Relaxed crystal structures

Ag2HgSnTeS3 (Cm), relaxed in r2SCAN+rVV10:
{"group": "Cm", "cell": {"a": 8.44, "b": 8.132, "c": 7.344, "beta": 124.21}, "sites": [["Ag", "4b", 0, 0.204, 0], ["Hg", "2a", 0.4547, 0, 0.4688], ["Sn", "2a", 0.9543, 0, 0.4653], ["Te", "2a", 0.3462, 0, 0.7582], ["S", "2a", 0.8293, 0, 0.6902], ["S", "4b", 0.3541, 0.2622, 0.2224]]}

K4HgCdTe2 (R-3m), relaxed in r2SCAN+rVV10:
{"group": "R-3m", "cell": {"a": 5.818, "c": 28.502}, "sites": [["Hg", "3a", 0, 0, 0], ["Cd", "3b", 0, 0, 0.5], ["Te", "6c", 0, 0, 0.25], ["K", "6c", 0, 0, 0.1243], ["K", "6c", 0, 0, 0.3743]]}

K8Hg3CdTe4 (Pm-3m), relaxed in r2SCAN+rVV10:
{"group": "Pm-3m", "cell": {"a": 8.207}, "sites": [["Cd", "1a", 0, 0, 0], ["Hg", "3c", 0, 0.5, 0.5], ["Te", "3d", 0.5, 0, 0], ["Te", "1b", 0.5, 0.5, 0.5], ["K", "8g", 0.2508, 0.2508, 0.2508]]}

K8Hg3CdTe4 (P4mm), no spin, relaxed in r2SCAN+rVV10:
{"group": "P4mm", "cell": {"a": 8.21, "c": 8.195}, "sites": [["Cd", "1a", 0, 0, 0.045], ["Hg", "1b", 0.5, 0.5, 0.0208], ["Hg", "2c", 0.5, 0, 0.5313], ["Te", "2c", 0.5, 0, 0.0316], ["Te", "1a", 0, 0, 0.5207], ["Te", "1b", 0.5, 0.5, 0.5391], ["K", "4d", 0.2547, 0.2547, 0.2818], ["K", "4d", 0.247, 0.247, 0.7806]]}

Rb4K4Hg3CdTe4 (P4mm), relaxed in r2SCAN+rVV10:
{"group": "P4mm", "cell": {"a": 8.392, "c": 8.291}, "sites": [["Cd", "1a", 0, 0, 0.01], ["Hg", "1b", 0.5, 0.5, -0.035], ["Hg", "2c", 0.5, 0, 0.4472], ["Te", "2c", 0.5, 0, -0.0137], ["Te", "1a", 0, 0, 0.4288], ["Te", "1b", 0.5, 0.5, 0.4633], ["K", "4d", 0.2577, 0.2577, 0.2168], ["Rb", "4d", 0.2436, 0.2436, 0.7166]]}

Na4HgTe2 (P4/mmm), relaxed in r2SCAN+rVV10:
{"group": "P4/mmm", "cell": {"a": 5.247, "c": 7.396}, "sites": [["Hg", "1a", 0, 0, 0], ["Te", "1c", 0.5, 0.5, 0], ["Te", "1b", 0, 0, 0.5], ["Na", "4i", 0, 0.5, 0.2513]]}

Na4HgTe2 (P4/mmm), relaxed in r2SCAN:
{"group": "P4/mmm", "cell": {"a": 5.286, "c": 7.451}, "sites": [["Hg", "1a", 0, 0, 0], ["Te", "1c", 0.5, 0.5, 0], ["Te", "1b", 0, 0, 0.5], ["Na", "4i", 0, 0.5, 0.2514]]}

Na16Hg3Te8 (I4/mmm), relaxed in r2SCAN+rVV10:
{"group": "I4/mmm", "cell": {"a": 10.432, "c": 14.773}, "sites": [["Hg", "2a", 0, 0, 0], ["Hg", "4c", 0, 0.5, 0], ["Te", "8h", 0.2528, 0.2528, 0], ["Te", "4e", 0, 0, 0.2527], ["Te", "4d", 0, 0.5, 0.25], ["Na", "16n", 0, 0.2509, 0.1266], ["Na", "16n", 0, 0.2481, 0.375]]}

Na16Hg3Te8 (R-3m), relaxed in r2SCAN+rVV10:
{"group": "R-3m", "cell": {"a": 5.132, "c": 110.344}, "sites": [["Hg", "3a", 0, 0, 0], ["Hg", "6c", 0, 0, 0.3275], ["Te", "6c", 0, 0, 0.299], ["Te", "6c", 0, 0, 0.0721], ["Te", "6c", 0, 0, 0.4433], ["Te", "6c", 0, 0, 0.1856], ["Na", "6c", 0, 0, 0.3563], ["Na", "6c", 0, 0, 0.0436], ["Na", "6c", 0, 0, 0.2704], ["Na", "6c", 0, 0, 0.4149], ["Na", "6c", 0, 0, 0.1005], ["Na", "6c", 0, 0, 0.214], ["Na", "6c", 0, 0, 0.4717], ["Na", "6c", 0, 0, 0.1572]]}

Na16Hg3Te8 (R3m), relaxed in r2SCAN+rVV10:
{"group": "R3m", "cell": {"a": 5.134, "c": 110.048}, "sites": [["Hg", "3a", 0, 0, 0.0092], ["Hg", "3a", 0, 0, 0.3284], ["Hg", "3a", 0, 0, 0.67], ["Te", "3a", 0, 0, 0.2991], ["Te", "3a", 0, 0, 0.7004], ["Te", "3a", 0, 0, 0.0716], ["Te", "3a", 0, 0, 0.9278], ["Te", "3a", 0, 0, 0.4428], ["Te", "3a", 0, 0, 0.5565], ["Te", "3a", 0, 0, 0.1853], ["Te", "3a", 0, 0, 0.8141], ["Na", "3a", 0, 0, 0.3571], ["Na", "3a", 0, 0, 0.6424], ["Na", "3a", 0, 0, 0.0429], ["Na", "3a", 0, 0, 0.9563], ["Na", "3a", 0, 0, 0.2704], ["Na", "3a", 0, 0, 0.7289], ["Na", "3a", 0, 0, 0.4143], ["Na", "3a", 0, 0, 0.585], ["Na", "3a", 0, 0, 0.1], ["Na", "3a", 0, 0, 0.8993], ["Na", "3a", 0, 0, 0.2137], ["Na", "3a", 0, 0, 0.7856], ["Na", "3a", 0, 0, 0.4713], ["Na", "3a", 0, 0, 0.528], ["Na", "3a", 0, 0, 0.1568], ["Na", "3a", 0, 0, 0.8425]]}
